Relaxed structures from a DFT study of InMe3 adsorbed on fluorinated monoclinic ZrO2(-111), with 18.0 F per nm²

They can include metastable forms and reference structures, such as a clean host or a free molecule. Learned potentials proposed many of the starting structures, and made any amorphous part.

A slab (C3F48H9InO48Zr36), relaxed in r2SCAN+rVV10 with the first 48 atoms held:
145
Lattice="11.9703 0 0 -4.9808 11.1149 0 0 0 32" pbc="T T F"
F 9.416 1.998 5.005
F 3.769 5.708 5.004
F -1.879 9.416 5
F 6.556 1.361 5.582
F 0.907 5.067 5.582
F 7.224 8.771 5.582
F 2.499 2.95 5.812
F 8.819 6.657 5.812
F 3.168 10.36 5.813
F -0.054 2.424 5.918
F 6.268 6.127 5.92
F 0.618 9.832 5.919
F 1.662 0.015 6.116
F 7.983 3.722 6.116
F 2.332 7.427 6.116
F 10.669 0.321 6.457
F 5.018 4.027 6.457
F -0.633 7.733 6.457
Zr 9.733 2.516 6.792
Zr 4.082 6.221 6.792
Zr -1.568 9.925 6.79
O 4.276 0.652 6.855
O -1.375 4.358 6.854
O 4.945 8.062 6.856
Zr 6.382 0.217 7.083
Zr 0.731 3.923 7.081
Zr 7.05 7.628 7.082
Zr 3.832 2.529 7.253
Zr -1.818 6.235 7.253
Zr 4.502 9.94 7.253
F 8.421 0.907 7.529
F 2.77 4.612 7.528
F -2.88 8.319 7.529
Zr 0.495 0.382 7.725
Zr 6.815 4.087 7.724
Zr 1.165 7.793 7.724
F 1.828 2.098 7.913
F 8.149 5.802 7.914
F 2.499 9.507 7.915
O 5.924 2.207 7.965
O 0.273 5.912 7.965
O 6.593 9.617 7.966
O -0.662 2.122 8.224
O 5.658 5.827 8.225
O 0.008 9.533 8.225
O 8.57 3.279 8.473
O 2.92 6.984 8.473
O -2.73 10.69 8.473
O 3.853 2.949 9.204
O -1.791 6.683 9.193
O 4.516 10.372 9.218
O 1.004 3.959 9.524
O 6.678 0.241 9.565
O 7.33 7.667 9.553
O 0.227 0.301 9.843
O 6.544 3.975 9.839
O 0.897 7.71 9.844
Zr 5.558 2.023 10.159
Zr -0.121 5.743 10.164
Zr 6.203 9.457 10.193
O 4.247 0.478 10.327
Zr -0.283 2.381 10.329
O -1.423 4.165 10.261
Zr 6.042 6.073 10.302
O 4.921 7.857 10.312
Zr 0.412 9.791 10.351
Zr 8.618 3.525 10.516
O 4.059 5.441 10.518
Zr 2.955 7.243 10.523
O -1.555 9.171 10.547
Zr -2.687 10.964 10.525
O 9.733 1.728 10.591
Zr 2.799 3.884 10.742
Zr -2.836 7.594 10.744
Zr 8.49 0.113 10.84
O 1.776 1.925 11.027
O 8.096 5.589 10.994
O 2.465 9.281 11.092
O 7.333 1.944 11.441
O 1.651 5.669 11.384
O -3.935 9.414 11.396
O 4.518 2.971 11.71
O -1.216 6.585 11.714
O 5.127 10.262 11.739
O -0.216 2.82 12.389
O 6.019 6.224 12.376
O 0.533 10.206 12.395
O 3.291 7.373 12.636
O 2.601 0.127 12.697
O 8.913 3.743 12.657
O 8.65 7.389 12.823
O 2.42 3.742 12.91
F 0.162 0.198 12.969
F 0.739 7.545 13.042
O 3.094 11.06 13.047
Zr 1.476 1.901 13.107
Zr 7.811 5.519 13.071
Zr 2.186 9.175 13.197
F 6.499 3.773 13.341
F 6.374 8.649 13.428
F 5.544 1.439 13.498
O -1.454 9.067 13.494
Zr 7.768 1.956 13.605
F -0.119 5.158 13.566
Zr 1.989 5.78 13.647
Zr 4.422 3.417 13.737
Zr -3.529 9.424 13.653
O 9.812 1.578 13.805
Zr -1.302 7.137 13.774
Zr 4.966 7.105 14.044
Zr 5.314 10.777 13.952
Zr -0.682 10.875 14.042
Zr -1.405 3.453 14.136
O 4.023 5.338 14.065
F 4.083 9.097 14.24
F 3.199 1.857 14.425
F -2.452 5.486 14.408
F 6.777 6.103 14.733
F 0.322 2.188 14.758
F 0.984 9.713 14.779
F 2.419 7.421 14.853
F 8.511 3.3 15.022
F 7.051 10.209 15.044
F -3.024 8.038 15.093
F -2.512 10.614 15.084
F 7.202 1.133 15.33
F 1.737 4.773 15.259
F -0.27 7.052 15.388
F 5.215 3.203 15.477
F 4.688 0.385 15.919
F -1.077 3.877 15.947
F 5.04 7.45 15.912
C 4.678 10.89 16.107
H 3.607 10.739 16.226
H 9.944 0.734 16.556
H 5.18 10.084 16.648
H 2.227 9.116 17.057
In 6.376 0.569 17.398
H 7.087 3.134 17.473
H 0.523 9.157 17.539
C 1.508 9.584 17.726
C 6.421 2.561 18.116
H 5.421 2.985 18.055
H 1.801 9.392 18.757
H 6.777 2.587 19.144

A slab (C3F48H9InO48Zr36), relaxed in r2SCAN+rVV10 with the first 48 atoms held:
145
Lattice="11.9703 0 0 -4.9808 11.1149 0 0 0 32" pbc="T T F"
F 9.416 1.998 5.005
F 3.769 5.708 5.004
F -1.879 9.416 5
F 6.556 1.361 5.582
F 0.907 5.067 5.582
F 7.224 8.771 5.582
F 2.499 2.95 5.812
F 8.819 6.657 5.812
F 3.168 10.36 5.813
F -0.054 2.424 5.918
F 6.268 6.127 5.92
F 0.618 9.832 5.919
F 1.662 0.015 6.116
F 7.983 3.722 6.116
F 2.332 7.427 6.116
F 10.669 0.321 6.457
F 5.018 4.027 6.457
F -0.633 7.733 6.457
Zr 9.733 2.516 6.792
Zr 4.082 6.221 6.792
Zr -1.568 9.925 6.79
O 4.276 0.652 6.855
O -1.375 4.358 6.854
O 4.945 8.062 6.856
Zr 6.382 0.217 7.083
Zr 0.731 3.923 7.081
Zr 7.05 7.628 7.082
Zr 3.832 2.529 7.253
Zr -1.818 6.235 7.253
Zr 4.502 9.94 7.253
F 8.421 0.907 7.529
F 2.77 4.612 7.528
F -2.88 8.319 7.529
Zr 0.495 0.382 7.725
Zr 6.815 4.087 7.724
Zr 1.165 7.793 7.724
F 1.828 2.098 7.913
F 8.149 5.802 7.914
F 2.499 9.507 7.915
O 5.924 2.207 7.965
O 0.273 5.912 7.965
O 6.593 9.617 7.966
O -0.662 2.122 8.224
O 5.658 5.827 8.225
O 0.008 9.533 8.225
O 8.57 3.279 8.473
O 2.92 6.984 8.473
O -2.73 10.69 8.473
O 3.849 2.946 9.204
O -1.792 6.68 9.197
O 4.516 10.366 9.214
O 1.004 3.963 9.526
O 6.672 0.238 9.555
O 7.33 7.667 9.552
O 0.228 0.299 9.843
O 6.542 3.973 9.837
O 0.895 7.704 9.848
Zr 5.556 2.02 10.156
Zr -0.12 5.745 10.169
Zr 6.208 9.455 10.184
O 4.25 0.472 10.336
Zr -0.286 2.38 10.312
O -1.423 4.167 10.263
Zr 6.037 6.072 10.309
O 4.923 7.863 10.33
Zr 0.414 9.787 10.361
Zr 8.612 3.522 10.51
O 4.052 5.445 10.514
Zr 2.954 7.248 10.53
Zr -2.682 10.959 10.533
O 9.726 1.733 10.565
O -1.559 9.163 10.552
Zr 2.8 3.884 10.745
Zr -2.839 7.588 10.747
Zr 8.483 0.118 10.826
O 1.767 1.926 11.026
O 8.085 5.59 10.993
O 2.471 9.284 11.079
O 7.33 1.931 11.43
O 1.653 5.671 11.4
O -3.944 9.409 11.403
O 4.512 2.974 11.703
O -1.214 6.587 11.729
O 5.157 10.318 11.726
O -0.235 2.784 12.381
O 5.996 6.188 12.385
O 0.53 10.16 12.406
O 8.942 3.769 12.636
O 2.584 0.125 12.681
O 3.293 7.407 12.656
O 8.637 7.371 12.827
O 2.411 3.723 12.911
O 3.114 11.024 13.026
F 0.149 0.162 13.078
Zr 1.489 1.876 13.103
Zr 7.789 5.512 13.073
F 0.741 7.506 13.105
Zr 2.167 9.177 13.209
F 6.503 3.743 13.297
F 6.279 8.607 13.315
F 5.501 1.408 13.472
O -1.495 9.057 13.549
Zr 7.711 1.914 13.631
F -0.128 5.111 13.569
O 9.793 1.57 13.733
Zr 4.427 3.392 13.736
Zr 1.985 5.748 13.667
Zr -3.578 9.388 13.657
Zr -1.316 7.128 13.789
Zr 5.263 10.751 13.91
Zr -1.44 3.431 14.029
O 4.017 5.313 14.058
Zr 4.932 7.097 14.083
Zr -0.706 10.856 14.117
F 3.185 1.861 14.446
F 9.522 5.455 14.425
F 4.043 9.14 14.393
F 0.32 2.235 14.746
F 6.76 6.088 14.738
F 0.976 9.631 14.788
F 2.496 7.318 14.902
F 8.479 3.285 14.989
F -2.686 10.667 15.04
F -3.064 8.003 15.105
F 6.906 9.981 15.056
F 7.211 1.05 15.258
F 1.707 4.718 15.27
F 5.276 3.201 15.446
F -0.297 6.952 15.408
F 4.586 0.229 15.919
F 5.072 7.444 15.944
F -1.221 3.67 16.006
C 9.96 0.267 16.133
H 10.904 0.827 16.059
H 9.065 0.868 16.278
H 5.082 10.575 16.859
H 1.161 2.837 17.475
H 8 2.954 17.474
H 0.971 1.072 17.598
In 10.556 2.304 17.825
C 0.683 2.03 18.03
C 8.578 2.815 18.387
H 8.14 2.01 18.974
H 8.576 3.735 18.969
H 0.992 2.066 19.073

A slab (C3F48H9InO48Zr36), relaxed in r2SCAN+rVV10 with the first 48 atoms held:
145
Lattice="11.9703 0 0 -4.9808 11.1149 0 0 0 32" pbc="T T F"
F 9.416 1.998 5.005
F 3.769 5.708 5.004
F -1.879 9.416 5
F 6.556 1.361 5.582
F 0.907 5.067 5.582
F 7.224 8.771 5.582
F 2.499 2.95 5.812
F 8.819 6.657 5.812
F 3.168 10.36 5.813
F -0.054 2.424 5.918
F 6.268 6.127 5.92
F 0.618 9.832 5.919
F 1.662 0.015 6.116
F 7.983 3.722 6.116
F 2.332 7.427 6.116
F 10.669 0.321 6.457
F 5.018 4.027 6.457
F -0.633 7.733 6.457
Zr 9.733 2.516 6.792
Zr 4.082 6.221 6.792
Zr -1.568 9.925 6.79
O 4.276 0.652 6.855
O -1.375 4.358 6.854
O 4.945 8.062 6.856
Zr 6.382 0.217 7.083
Zr 0.731 3.923 7.081
Zr 7.05 7.628 7.082
Zr 3.832 2.529 7.253
Zr -1.818 6.235 7.253
Zr 4.502 9.94 7.253
F 8.421 0.907 7.529
F 2.77 4.612 7.528
F -2.88 8.319 7.529
Zr 0.495 0.382 7.725
Zr 6.815 4.087 7.724
Zr 1.165 7.793 7.724
F 1.828 2.098 7.913
F 8.149 5.802 7.914
F 2.499 9.507 7.915
O 5.924 2.207 7.965
O 0.273 5.912 7.965
O 6.593 9.617 7.966
O -0.662 2.122 8.224
O 5.658 5.827 8.225
O 0.008 9.533 8.225
O 8.57 3.279 8.473
O 2.92 6.984 8.473
O -2.73 10.69 8.473
O 3.852 2.962 9.197
O -1.799 6.672 9.196
O 4.521 10.374 9.208
O 6.662 0.242 9.524
O 1.004 3.943 9.507
O 7.321 7.656 9.514
O 0.222 0.289 9.842
O 6.544 3.99 9.839
O 0.893 7.7 9.838
Zr 5.558 2.02 10.128
Zr -0.093 5.723 10.123
Zr 6.222 9.434 10.139
O 4.252 0.463 10.31
Zr -0.285 2.363 10.336
O -1.401 4.167 10.298
Zr 6.035 6.068 10.33
O 4.921 7.872 10.322
Zr 0.388 9.774 10.338
Zr 8.608 3.543 10.542
Zr 2.953 7.239 10.54
Zr -2.693 10.951 10.544
O 9.72 1.737 10.566
O 4.069 5.44 10.553
O -1.577 9.147 10.565
Zr 2.768 3.883 10.746
Zr -2.879 7.588 10.745
Zr 8.427 0.176 10.77
O 1.779 1.909 11.033
O 8.088 5.617 11.029
O 2.455 9.31 11.038
O 7.324 1.957 11.383
O 1.666 5.66 11.359
O -3.975 9.37 11.369
O 4.477 2.942 11.676
O -1.172 6.634 11.678
O 5.143 10.346 11.715
O -0.249 2.639 12.401
O 6.05 6.306 12.405
O 0.424 10.037 12.403
O 8.998 3.817 12.646
O 2.661 0.086 12.662
O 3.326 7.456 12.655
O 2.4 3.701 12.901
O -3.247 7.388 12.888
O 3.065 11.091 12.927
F 0.175 0.117 12.954
F 6.502 3.801 12.973
F 0.849 7.505 12.964
Zr 1.509 1.824 13.141
Zr 7.831 5.523 13.145
Zr 2.178 9.221 13.139
F 5.528 1.291 13.344
F 6.242 8.656 13.325
F -0.096 4.984 13.36
Zr 4.486 3.363 13.626
Zr -1.154 7.059 13.624
Zr 5.186 10.78 13.672
Zr 7.586 1.97 13.778
Zr 1.948 5.682 13.806
Zr -3.687 9.373 13.784
O 9.689 1.55 13.961
O 4.055 5.245 14.03
O -1.574 8.943 13.98
Zr -1.418 3.388 14.094
Zr 4.91 7.081 14.066
Zr -0.74 10.795 14.11
F 3.285 1.879 14.434
F -2.354 5.58 14.438
F 3.998 9.222 14.367
F 0.326 2.15 14.753
F 6.657 5.896 14.758
F 1.021 9.58 14.758
F 8.391 3.453 14.956
F 2.768 7.158 14.987
F 6.638 10.265 15.011
F -2.853 10.834 14.985
F 5.808 2.968 15.072
F 0.204 6.645 15.06
F 7.319 0.847 15.271
F 1.781 4.516 15.293
F 8.168 8.182 15.267
F 4.579 0.202 15.89
F -1.088 3.89 15.882
F 5.29 7.682 15.866
H 4.234 10.844 16.013
H 10.659 0.47 16.799
C 4.753 11.034 16.963
H 9.038 0.549 17.52
H 2.518 8.197 17.68
In 5.098 9.077 17.928
H -4.147 9.291 18.019
H 7.363 7.593 18.242
H 3.483 6.912 18.433
C 3.294 7.986 18.418
C 7.124 8.621 18.519
H 2.916 8.278 19.398
H 7.252 8.723 19.597

A slab (C3F48H9InO48Zr36), relaxed in r2SCAN+rVV10 with the first 48 atoms held:
145
Lattice="11.9703 0 0 -4.9808 11.1149 0 0 0 32" pbc="T T F"
F 9.416 1.998 5.005
F 3.769 5.708 5.004
F -1.879 9.416 5
F 6.556 1.361 5.582
F 0.907 5.067 5.582
F 7.224 8.771 5.582
F 2.499 2.95 5.812
F 8.819 6.657 5.812
F 3.168 10.36 5.813
F -0.054 2.424 5.918
F 6.268 6.127 5.92
F 0.618 9.832 5.919
F 1.662 0.015 6.116
F 7.983 3.722 6.116
F 2.332 7.427 6.116
F 10.669 0.321 6.457
F 5.018 4.027 6.457
F -0.633 7.733 6.457
Zr 9.733 2.516 6.792
Zr 4.082 6.221 6.792
Zr -1.568 9.925 6.79
O 4.276 0.652 6.855
O -1.375 4.358 6.854
O 4.945 8.062 6.856
Zr 6.382 0.217 7.083
Zr 0.731 3.923 7.081
Zr 7.05 7.628 7.082
Zr 3.832 2.529 7.253
Zr -1.818 6.235 7.253
Zr 4.502 9.94 7.253
F 8.421 0.907 7.529
F 2.77 4.612 7.528
F -2.88 8.319 7.529
Zr 0.495 0.382 7.725
Zr 6.815 4.087 7.724
Zr 1.165 7.793 7.724
F 1.828 2.098 7.913
F 8.149 5.802 7.914
F 2.499 9.507 7.915
O 5.924 2.207 7.965
O 0.273 5.912 7.965
O 6.593 9.617 7.966
O -0.662 2.122 8.224
O 5.658 5.827 8.225
O 0.008 9.533 8.225
O 8.57 3.279 8.473
O 2.92 6.984 8.473
O -2.73 10.69 8.473
O 3.861 2.974 9.206
O -1.784 6.703 9.21
O 4.529 10.397 9.196
O 6.66 0.249 9.536
O 7.344 7.658 9.55
O 1.044 3.968 9.569
O 0.221 0.293 9.833
O 6.548 4.011 9.843
O 0.91 7.7 9.804
O 4.221 0.448 10.203
Zr 5.538 2.023 10.17
O -1.403 4.148 10.181
Zr -0.097 5.736 10.176
Zr 6.211 9.445 10.15
Zr -0.271 2.381 10.326
Zr 6.046 6.089 10.344
O 4.902 7.884 10.283
Zr 0.377 9.765 10.373
Zr 8.621 3.559 10.508
Zr 2.95 7.273 10.523
Zr -2.687 10.978 10.502
O 9.745 1.743 10.615
O 4.086 5.469 10.569
Zr 8.431 0.18 10.748
O -1.568 9.139 10.66
Zr 2.823 3.871 10.769
Zr -2.84 7.538 10.781
O 1.772 1.888 11.044
O 2.457 9.351 11.039
O 8.106 5.606 11.065
O 7.331 1.993 11.383
O 1.699 5.728 11.448
O -3.974 9.4 11.396
O 4.473 2.851 11.734
O -1.232 6.394 11.726
O 5.117 10.294 11.694
F 0.475 8.15 12.265
O -0.179 2.834 12.384
O 6.252 6.636 12.376
O 0.534 10.541 12.366
O 2.639 0.076 12.639
O 9 3.772 12.605
O 3.225 7.531 12.714
O 8.08 0.062 12.938
O 2.405 3.705 12.858
F 0.066 0.229 12.966
F 6.462 3.929 13.003
O -3.129 7.487 12.973
Zr 2.086 9.312 13.123
Zr 1.493 1.849 13.166
Zr 7.906 5.556 13.172
O 4.306 5.413 13.409
F 6.312 8.957 13.545
Zr -3.536 9.535 13.544
Zr 7.751 2.153 13.614
Zr 2.278 5.748 13.638
F 5.654 1.625 13.734
Zr -0.988 7.291 13.689
Zr 5.085 10.886 13.683
Zr 4.439 3.499 13.784
F 0.199 5.209 13.806
O 9.783 1.733 13.925
Zr -1.313 3.56 14.032
Zr 5.046 7.244 14.029
O -1.518 9.192 13.978
Zr -0.661 11.025 14.044
F -2.199 5.566 14.21
F 1.174 7.454 14.312
F 3.28 1.843 14.397
F 3.9 9.254 14.369
F 6.694 6.082 14.749
F 1.638 0.036 14.816
F 0.447 2.507 14.77
F 8.145 3.833 14.806
F 1.096 9.981 14.759
F 2.747 4.378 15.105
F 3.36 6.808 15.169
F 7.602 1.227 15.29
F -3.819 8.589 15.312
F 5.417 3.562 15.43
F 5.939 10.722 15.395
F 4.256 0.06 15.937
F -1.337 3.788 15.919
C -0.921 7.091 15.919
F 5.522 7.925 15.873
H -0.481 6.17 16.306
H -1.952 7.141 16.284
H -0.372 7.95 16.317
H 8.348 5.715 16.881
In 7.224 8.144 17.32
H 6.674 5.522 17.418
H -4.289 10.764 17.413
C 7.601 6.07 17.588
H 6.045 10.448 18.011
C 7.082 10.124 18.058
H 7.957 5.881 18.6
H -4.525 10.174 19.082

A slab (C3F48H9InO48Zr36), relaxed in r2SCAN+rVV10 with the first 48 atoms held:
145
Lattice="11.9703 0 0 -4.9808 11.1149 0 0 0 32" pbc="T T F"
F 9.416 1.998 5.005
F 3.769 5.708 5.004
F -1.879 9.416 5
F 6.556 1.361 5.582
F 0.907 5.067 5.582
F 7.224 8.771 5.582
F 2.499 2.95 5.812
F 8.819 6.657 5.812
F 3.168 10.36 5.813
F -0.054 2.424 5.918
F 6.268 6.127 5.92
F 0.618 9.832 5.919
F 1.662 0.015 6.116
F 7.983 3.722 6.116
F 2.332 7.427 6.116
F 10.669 0.321 6.457
F 5.018 4.027 6.457
F -0.633 7.733 6.457
Zr 9.733 2.516 6.792
Zr 4.082 6.221 6.792
Zr -1.568 9.925 6.79
O 4.276 0.652 6.855
O -1.375 4.358 6.854
O 4.945 8.062 6.856
Zr 6.382 0.217 7.083
Zr 0.731 3.923 7.081
Zr 7.05 7.628 7.082
Zr 3.832 2.529 7.253
Zr -1.818 6.235 7.253
Zr 4.502 9.94 7.253
F 8.421 0.907 7.529
F 2.77 4.612 7.528
F -2.88 8.319 7.529
Zr 0.495 0.382 7.725
Zr 6.815 4.087 7.724
Zr 1.165 7.793 7.724
F 1.828 2.098 7.913
F 8.149 5.802 7.914
F 2.499 9.507 7.915
O 5.924 2.207 7.965
O 0.273 5.912 7.965
O 6.593 9.617 7.966
O -0.662 2.122 8.224
O 5.658 5.827 8.225
O 0.008 9.533 8.225
O 8.57 3.279 8.473
O 2.92 6.984 8.473
O -2.73 10.69 8.473
O 3.849 2.954 9.22
O -1.799 6.652 9.208
O 4.529 10.385 9.193
O 6.655 0.257 9.538
O 7.323 7.667 9.526
O 1.028 3.948 9.561
O 0.227 0.294 9.85
O 6.543 4.003 9.844
O 0.893 7.678 9.838
Zr 5.547 2.036 10.172
Zr -0.101 5.728 10.16
Zr 6.2 9.448 10.167
O 4.257 0.453 10.339
O -1.4 4.178 10.328
Zr 6.037 6.086 10.327
O 4.895 7.871 10.268
Zr 0.386 9.773 10.304
Zr -0.259 2.375 10.362
Zr 8.614 3.557 10.534
Zr 2.966 7.231 10.513
O -1.597 9.141 10.51
Zr -2.696 10.944 10.527
O 9.742 1.758 10.556
O 4.073 5.432 10.576
Zr 8.464 0.183 10.742
Zr 2.816 3.826 10.817
Zr -2.855 7.582 10.752
O 8.092 5.634 11.02
O 2.441 9.299 10.986
O 1.816 1.869 11.074
O 7.35 1.995 11.383
O 1.676 5.644 11.44
O -4 9.368 11.394
O 4.479 2.897 11.748
O -1.125 6.665 11.723
O 5.106 10.301 11.716
O -0.131 2.745 12.391
O 6.108 6.513 12.384
O 0.344 9.874 12.377
O -2.366 11.078 12.644
O 8.882 3.834 12.666
O 3.253 7.454 12.651
O 2.993 11.085 12.817
O -3.227 7.427 12.918
O 2.434 3.637 13.021
F 6.454 3.882 12.998
F 0.057 0.117 13.077
Zr 7.798 5.584 13.114
Zr 2.148 9.222 13.065
Zr 1.49 1.758 13.194
F 5.643 1.183 13.302
F 0.853 7.46 13.361
O 9.797 1.666 13.57
F -0.089 5.114 13.556
Zr 2.109 5.659 13.601
F 6.188 8.854 13.561
Zr 7.702 1.999 13.654
O 4.157 5.285 13.734
Zr -3.67 9.463 13.657
Zr 4.576 3.352 13.821
Zr -1.219 7.108 13.755
Zr 4.997 10.846 13.778
Zr -1.405 3.468 14.105
Zr 4.916 7.153 14.12
O -1.635 9.024 14.079
Zr -0.704 10.797 14.056
F 3.39 1.696 14.295
F -2.438 5.549 14.435
F 3.856 9.189 14.408
F 1.115 9.81 14.729
F 0.36 2.328 14.783
F 6.627 5.885 14.753
F -3.22 11.077 14.872
F 6.175 2.659 15.011
F 8.546 3.308 15.008
F 2.874 6.982 15.015
F 8.172 0.639 15.103
F 1.663 4.76 15.328
F 8.032 8.445 15.258
F 6.007 10.745 15.404
F -0.421 6.883 15.492
F 3.996 3.658 15.754
F 4.368 0.03 15.923
F 5.239 7.573 15.937
C -1.183 3.796 16.303
H -0.211 4.238 16.532
H -1.97 4.43 16.712
H -1.245 2.81 16.778
H 1.06 1.743 17.002
H 2.784 1.369 17.223
In 2.473 4.016 17.347
C 1.952 1.976 17.578
H 3.835 6.314 17.569
H 2.094 6.629 17.675
C 2.9 5.978 18.014
H 1.767 1.764 18.63
H 2.971 6.013 19.099

The free adsorbate (C3H9In), relaxed in r2SCAN+rVV10:
13
C3H9In
In -0.001 0.014 0.009
C -0.425 -1.487 -1.5
H -0.388 -2.478 -1.042
H -1.414 -1.353 -1.937
H 0.322 -1.463 -2.293
C 2.057 0.394 0.579
H 2.634 -0.53 0.597
H 2.122 0.876 1.554
H 2.517 1.057 -0.158
C -1.632 1.106 0.93
H -2.246 1.581 0.164
H -2.274 0.414 1.479
H -1.274 1.869 1.619
